Relaxed structures from a DFT study of the aqueous equilibrium [Ce(NH3)(H2O)8]³⁺ ⇌ [Ce(NH3)(OH)(H2O)6]²⁺ + H2O + H⁺

They can include metastable forms and fragments. Learned potentials proposed many of the starting structures.

A dissolved species (1 Ce, 14 H, 1 N and 6 O atoms, charge +2, doublet), relaxed in B3LYP-D4 in a continuum of water:
22
pbc="F F F"
Ce 0.453 0.193 0.011
N -0.067 -1.919 1.539
H 0.124 -1.74 2.528
H 0.497 -2.731 1.275
H -1.045 -2.213 1.479
O 0.057 2.795 -0.056
O 0.658 0.935 -2.473
O -2.073 -0.093 -0.631
O -0.688 0.985 2.216
O 1.16 -1.851 -1.431
O 2.47 0.383 0.805
H -0.853 3.057 -0.271
H 0.614 3.281 -0.686
H 0.032 1.608 -2.785
H 0.64 0.235 -3.145
H -2.682 -0.432 0.045
H -2.294 -0.582 -1.44
H -0.915 1.928 2.21
H -1.48 0.534 2.548
H 1.584 -2.589 -0.964
H 0.46 -2.258 -1.966
H 3.348 0.477 1.191

A dissolved species (1 Ce, 12 H, 1 N and 5 O atoms, charge +2, doublet), relaxed in B3LYP-D4 in a continuum of water:
19
pbc="F F F"
Ce 0.268 0.005 0.25
N 1.782 -0.024 -1.925
H 2.675 0.456 -1.785
H 1.322 0.44 -2.714
H 2.006 -0.973 -2.237
O 0.514 2.533 0.046
O -1.654 0.842 1.744
O -1.312 -0.975 -1.589
O -0.562 -2.286 1.076
O 1.884 -0.314 1.665
H -1.469 -2.566 0.876
H 2.481 -0.81 2.239
H -2.29 0.182 2.065
H -1.457 -0.432 -2.38
H 0.842 3.03 0.813
H -2.198 -1.246 -1.3
H -0.418 -2.517 2.008
H -2.188 1.598 1.454
H -0.225 3.057 -0.304

A dissolved species (1 Ce, 16 H, 1 N and 7 O atoms, charge +2, doublet), relaxed in B3LYP-D4 in a continuum of water:
25
pbc="F F F"
Ce -0.306 -0.062 -0.233
N -1.503 -1.936 1.235
H -2.455 -1.656 1.484
H -1.585 -2.815 0.718
H -1.025 -2.157 2.112
O -0.455 2.391 -1.194
O -1.894 -0.608 -1.638
O 1.094 -0.147 -2.458
O 2.173 1.045 0.135
O -2.084 1.269 1.13
O 1.208 -2.172 -0.164
O 0.59 0.18 2.281
H 0.682 -0.593 2.859
H 0.117 2.553 -1.96
H 2.032 -2.105 -0.671
H -2.605 -0.913 -2.212
H 2.268 1.947 -0.206
H 0.589 0.006 -3.273
H -2.558 1.954 0.633
H 1.47 -2.499 0.711
H 1.497 0.481 2.098
H 1.845 0.465 -2.504
H 2.919 0.553 -0.242
H -0.256 3.11 -0.574
H -1.761 1.711 1.932

A dissolved species (1 Ce, 14 H, 1 N and 6 O atoms, charge +2, doublet), relaxed in B3LYP-D4 in a continuum of water:
22
pbc="F F F"
Ce -0.17 -0.456 0.054
N -1.819 1.629 0.101
H -1.386 2.503 0.411
H -2.202 1.808 -0.83
H -2.619 1.466 0.718
O -1.919 -1.754 0.047
O -0.819 -0.025 -2.436
O 1.272 1.671 -0.536
O -0.284 0.449 2.494
O 1.161 -2.175 1.462
O 1.772 -1.331 -1.422
H -2.756 -2.204 -0.118
H -0.305 1.404 2.667
H 2.231 1.543 -0.6
H 2.03 -0.799 -2.192
H -0.939 -0.827 -2.97
H 2.054 -1.917 1.742
H 0.404 0.097 3.082
H -0.197 0.524 -2.94
H 2.603 -1.566 -0.98
H 0.733 -2.521 2.262
H 1.155 2.481 -0.015

A dissolved species (1 Ce, 12 H, 1 N and 5 O atoms, charge +2, doublet), relaxed in B3LYP-D4 in a continuum of water:
19
pbc="F F F"
Ce -0.161 0.459 0.115
N -1.11 -1.38 1.775
H -1.049 -2.317 1.365
H -2.092 -1.233 2.022
H -0.59 -1.415 2.656
O -2.302 -0.167 -1.19
O 0.831 1.527 -2.002
O 1.036 -1.627 -0.929
O 2.119 0.521 1.246
O -0.723 2.263 1.179
H -2.317 -1.065 -1.56
H 1.03 -1.73 -1.894
H 2.899 0.169 0.788
H 0.956 2.489 -2
H -0.887 3.085 1.656
H 2.402 1.363 1.638
H 1.652 1.159 -2.367
H 0.869 -2.515 -0.576
H -2.564 0.415 -1.921

A dissolved species (1 Ce, 14 H, 1 N and 6 O atoms, charge +2, doublet), relaxed in B3LYP-D4 in a continuum of water:
22
pbc="F F F"
Ce -0.049 0.321 0.268
N 2.403 -0.694 0.512
H 2.431 -1.447 1.204
H 3.082 0.008 0.816
H 2.762 -1.088 -0.361
O -2.607 -0.213 0.223
O 0.198 1.27 2.21
O -1.263 2.408 -0.736
O -0.139 -1.639 -1.489
O 1.612 1.688 -1.212
O -0.386 -1.854 1.634
H -3.133 0.114 -0.524
H -2.869 -1.141 0.337
H 0.344 1.529 3.126
H -1.535 2.316 -1.664
H -2.071 2.666 -0.264
H 0.475 -1.605 -2.24
H -1.007 -1.83 -1.878
H 1.191 2.366 -1.763
H 2.225 1.222 -1.803
H -0.743 -2.623 1.163
H -0.92 -1.774 2.44

A dissolved species (1 Ce, 16 H, 1 N and 7 O atoms, charge +2, doublet), relaxed in B3LYP-D4 in a continuum of water:
25
pbc="F F F"
Ce -0.175 -0.035 -0.118
N 0.784 0.919 -2.411
H 0.27 0.571 -3.223
H 1.766 0.674 -2.561
H 0.731 1.94 -2.45
O -1.015 2.462 -0.055
O 1.736 -1.45 1.064
O -1.26 -2.142 1.011
O 1.871 1.576 0.468
O 0.513 -2.024 -1.677
O -0.481 0.549 2.417
O -2.191 -0.098 -1.095
H 0.328 -2.891 -1.28
H -2.658 -0.909 -1.341
H 1.647 -2.414 0.999
H -0.89 -2.448 1.854
H 2.095 1.599 1.412
H -0.75 1.462 2.605
H -0.68 3.016 0.668
H 0.073 -2.045 -2.541
H -1.98 2.555 -0.021
H -1.12 -0.007 2.891
H 1.771 2.507 0.213
H 1.832 -1.272 2.013
H -2.218 -2.093 1.155

A dissolved species (1 Ce, 14 H, 1 N and 6 O atoms, charge +2, doublet), relaxed in B3LYP-D4 in a continuum of water:
22
pbc="F F F"
Ce 0.307 0.222 -0.033
N -0.021 1.411 2.318
H -0.15 2.422 2.228
H 0.774 1.272 2.946
H -0.846 1.056 2.81
O -1.754 -1.405 -0.082
O 1.052 -1.402 1.848
O 1.473 -1.859 -1.093
O -0.343 0.45 -2.55
O 2.096 1.377 -0.482
O -1.551 2.012 -0.291
H 1.312 -2.283 1.536
H -1.579 -2.358 -0.021
H 0.407 0.566 -3.156
H 0.888 -2.55 -1.443
H 2.886 1.843 -0.778
H -1.964 1.989 -1.169
H 0.479 -1.557 2.616
H 2.089 -1.66 -1.815
H -0.867 -0.272 -2.931
H -2.287 2.036 0.341
H -2.403 -1.311 -0.798

A dissolved species (1 Ce, 12 H, 1 N and 5 O atoms, charge +2, doublet), relaxed in B3LYP-D4 in a continuum of water:
19
pbc="F F F"
Ce 0.211 -0.06 -0.458
N 1.633 -1.772 0.961
H 1.059 -2.29 1.632
H 2.099 -2.47 0.374
H 2.368 -1.31 1.503
O -0.478 0.652 1.972
O -1.771 -1.651 -0.273
O 1.696 2.029 -0.531
O 0.814 -0.752 -2.422
O -1.627 1.696 -0.906
H -2.188 -2.004 -1.075
H 1.066 -1.065 -3.298
H -0.413 0.037 2.719
H 1.452 2.783 0.03
H -1.464 2.614 -0.635
H -2.5 -1.457 0.339
H 1.906 2.41 -1.4
H -1.327 1.109 2.088
H -2.534 1.499 -0.62

A dissolved species (1 Ce, 16 H, 1 N and 7 O atoms, charge +2, doublet), relaxed in B3LYP-D4 in a continuum of water:
25
pbc="F F F"
Ce 0.093 0.146 0.077
N 0.77 -0.031 -2.491
H 0.914 -1.001 -2.784
H 1.638 0.467 -2.704
H 0.054 0.357 -3.11
O 2.482 -0.909 -0.159
O -1.374 1.947 -1.18
O -0.161 -2.35 0.908
O -1.904 0.575 1.703
O 1.014 -0.133 2.537
O 1.175 2.094 0.365
O -1.891 -1.075 -1.23
H 3.156 -0.346 -0.572
H 2.857 -1.162 0.699
H -2.334 1.869 -1.061
H -1.159 2.853 -0.908
H 0.572 -2.728 1.419
H -0.342 -2.999 0.21
H -2.633 1.106 1.342
H -1.656 1.015 2.532
H 1.195 0.707 2.986
H 0.468 -0.64 3.159
H 1.997 2.144 0.873
H -2.631 -1.332 -0.658
H -2.296 -0.573 -1.954

A dissolved species with 12 outer waters (1 Ce, 40 H, 1 N and 19 O atoms, charge +2, doublet), relaxed in B3LYP-D4 in a continuum of water:
61
pbc="F F F"
Ce -1.464 -1.91 -0.314
N -2.047 -3.357 1.854
H -3.03 -3.269 2.122
H -1.857 -4.355 1.742
H -1.498 -3.046 2.66
O -1.291 0.679 -0.811
O -3.159 -2.468 -1.583
O 0.273 -1.647 -2.224
O 2.533 -0.914 -0.869
O -2.903 -0.564 1.353
O -0.349 -4.216 -0.463
O 0.653 -1.258 1.103
H 0.488 -0.479 1.689
H -0.507 1.069 -1.256
H 0.112 -4.357 -1.323
H -3.899 -2.696 -2.156
H 2.934 -0.048 -1.123
H 0.087 -0.957 -2.912
H -3.47 0.222 1.124
H 0.341 -4.245 0.242
H 1.376 -1.009 0.479
H 1.128 -1.378 -1.805
H 3.265 -1.547 -0.825
H -1.275 1.056 0.083
H -2.514 -0.372 2.219
O 1.305 -3.876 1.707
H 2.263 -3.989 1.617
H 1.151 -2.905 1.63
O 0.694 2.898 0.793
H 0.334 2.184 1.371
H 0.673 2.545 -0.119
O 0.698 -4.229 -3.015
H 0.616 -3.252 -2.89
H 1.646 -4.393 -3.13
O 3.423 1.61 -1.434
H 4.201 1.84 -1.965
H 3.594 1.934 -0.521
O 2.217 1.853 4.06
H 2.786 2.01 3.28
H 2.702 1.209 4.599
O 3.291 2.064 1.332
H 2.383 2.412 1.16
H 3.179 1.1 1.362
O 0.805 2.084 -2.001
H 1.783 1.969 -1.901
H 0.671 2.989 -2.323
O -3.087 2.923 -1.126
H -2.497 2.157 -1.268
H -2.542 3.544 -0.585
O -0.171 0.369 -3.981
H 0.388 0.338 -4.772
H 0.232 1.056 -3.403
O -4.529 1.489 0.708
H -4.063 2.082 0.064
H -4.735 2.051 1.469
O 0.088 0.935 2.619
H 0.8 1.209 3.252
H -0.739 0.927 3.126
O -1.536 4.534 0.51
H -1.25 5.378 0.128
H -0.705 4.017 0.64

A dissolved species with 12 outer waters (1 Ce, 40 H, 1 N and 19 O atoms, charge +2, doublet), relaxed in B3LYP-D4 in a continuum of water:
61
pbc="F F F"
Ce -0.94 -0.199 0.15
N -2.265 -2.019 1.591
H -2.92 -1.594 2.25
H -2.813 -2.642 0.994
H -1.641 -2.614 2.14
O -0.857 2.373 -0.328
O -2.583 -0.299 -1.467
O 0.341 -0.195 -2.254
O 1.664 0.457 0.352
O -3.082 0.827 1.262
O -0.081 -2.586 -0.242
O -0.357 0.033 2.735
H -0.064 -0.816 3.162
H -0.584 2.659 -1.231
H 0.564 -2.662 -0.982
H -3.496 -0.153 -1.183
H 1.902 1.03 -0.409
H -0.317 0.101 -2.924
H -3.354 1.684 0.866
H 0.402 -2.964 0.528
H 0.382 0.669 2.867
H 1.015 0.519 -2.23
H 2.258 -0.332 0.287
H -0.369 2.955 0.312
H -3.039 0.965 2.236
O 0.358 -2.32 3.83
H 0.918 -2.745 3.135
H 0.93 -2.242 4.608
O -0.263 3.023 -2.932
H -0.575 3.878 -3.261
H -0.857 2.334 -3.323
O 2.476 -4.065 -4.321
H 1.7 -4.456 -4.753
H 2.951 -3.616 -5.038
O -1.787 0.877 -3.613
H -2.233 0.427 -2.812
H -2.204 0.53 -4.414
O -3.488 3.147 -0.189
H -3.577 3.983 0.292
H -2.516 3.01 -0.296
O 1.698 -3.406 1.729
H 2.375 -2.889 1.225
H 2.017 -4.32 1.751
O 2.078 1.969 -1.966
H 2.85 1.997 -2.551
H 1.382 2.516 -2.396
O 3.176 -1.809 0.089
H 4.141 -1.743 0.028
H 2.855 -2.085 -0.808
O -2.623 0.884 3.984
H -2.491 1.747 4.403
H -1.728 0.607 3.666
O 1.861 -2.44 -2.183
H 2.054 -2.986 -2.981
H 1.372 -1.636 -2.472
O 0.449 3.948 1.448
H -0.174 4.37 2.059
H 0.943 3.289 1.992
O 1.721 1.843 2.639
H 1.901 1.348 1.798
H 2.543 1.836 3.151

A dissolved species with 12 outer waters (1 Ce, 36 H, 1 N and 17 O atoms, charge +2, doublet), relaxed in B3LYP-D4 in a continuum of water:
55
pbc="F F F"
Ce 0.959 -0.888 -0.448
N 0.711 -3.538 -0.082
H 0.376 -3.761 0.858
H 0.057 -3.973 -0.736
H 1.607 -4.017 -0.195
O 0.342 0.176 1.916
O -1.466 -1.549 -0.334
O 2.702 1.115 -0.547
O 1.608 -1.475 -2.458
O -0.255 1.186 -1.477
H -2.246 -0.976 -0.536
H 1.882 -1.724 -3.346
H 0.522 -0.564 2.541
H 2.332 1.779 0.085
H 0.457 1.66 -1.97
H -1.658 -2.046 0.495
H 2.587 1.502 -1.441
H -0.582 0.473 2.098
H -0.605 1.837 -0.818
O 1.822 2.121 -3.024
H 1.402 1.685 -3.809
H 1.869 3.065 -3.238
O -1.073 2.953 0.429
H -1.369 3.84 0.174
H -0.174 3.06 0.825
O 0.76 -2.2 3.204
H 0.78 -2.328 4.164
H -0.124 -2.524 2.902
O 1.456 2.584 1.409
H 1.167 1.723 1.802
H 1.93 3.06 2.107
O -2.05 0.77 -3.444
H -1.411 0.98 -2.713
H -2.425 1.626 -3.705
O -3.567 -0.032 -1.159
H -3.185 0.253 -2.018
H -3.69 0.789 -0.657
O -3.676 -1.014 2.601
H -3.219 -0.17 2.382
H -4.355 -1.12 1.917
O -1.706 -2.814 2.121
H -2.052 -3.718 2.151
H -2.458 -2.227 2.397
O 2.73 -1.766 1.194
H 3.446 -1.11 1.369
H 2.263 -1.943 2.036
O -2.161 1.264 2.27
H -2.215 1.75 3.107
H -1.94 1.945 1.588
O 0.415 0.793 -4.97
H -0.482 0.742 -4.573
H 0.291 1.257 -5.812
O 4.701 0.129 1.105
H 4.143 0.592 0.441
H 4.825 0.77 1.821
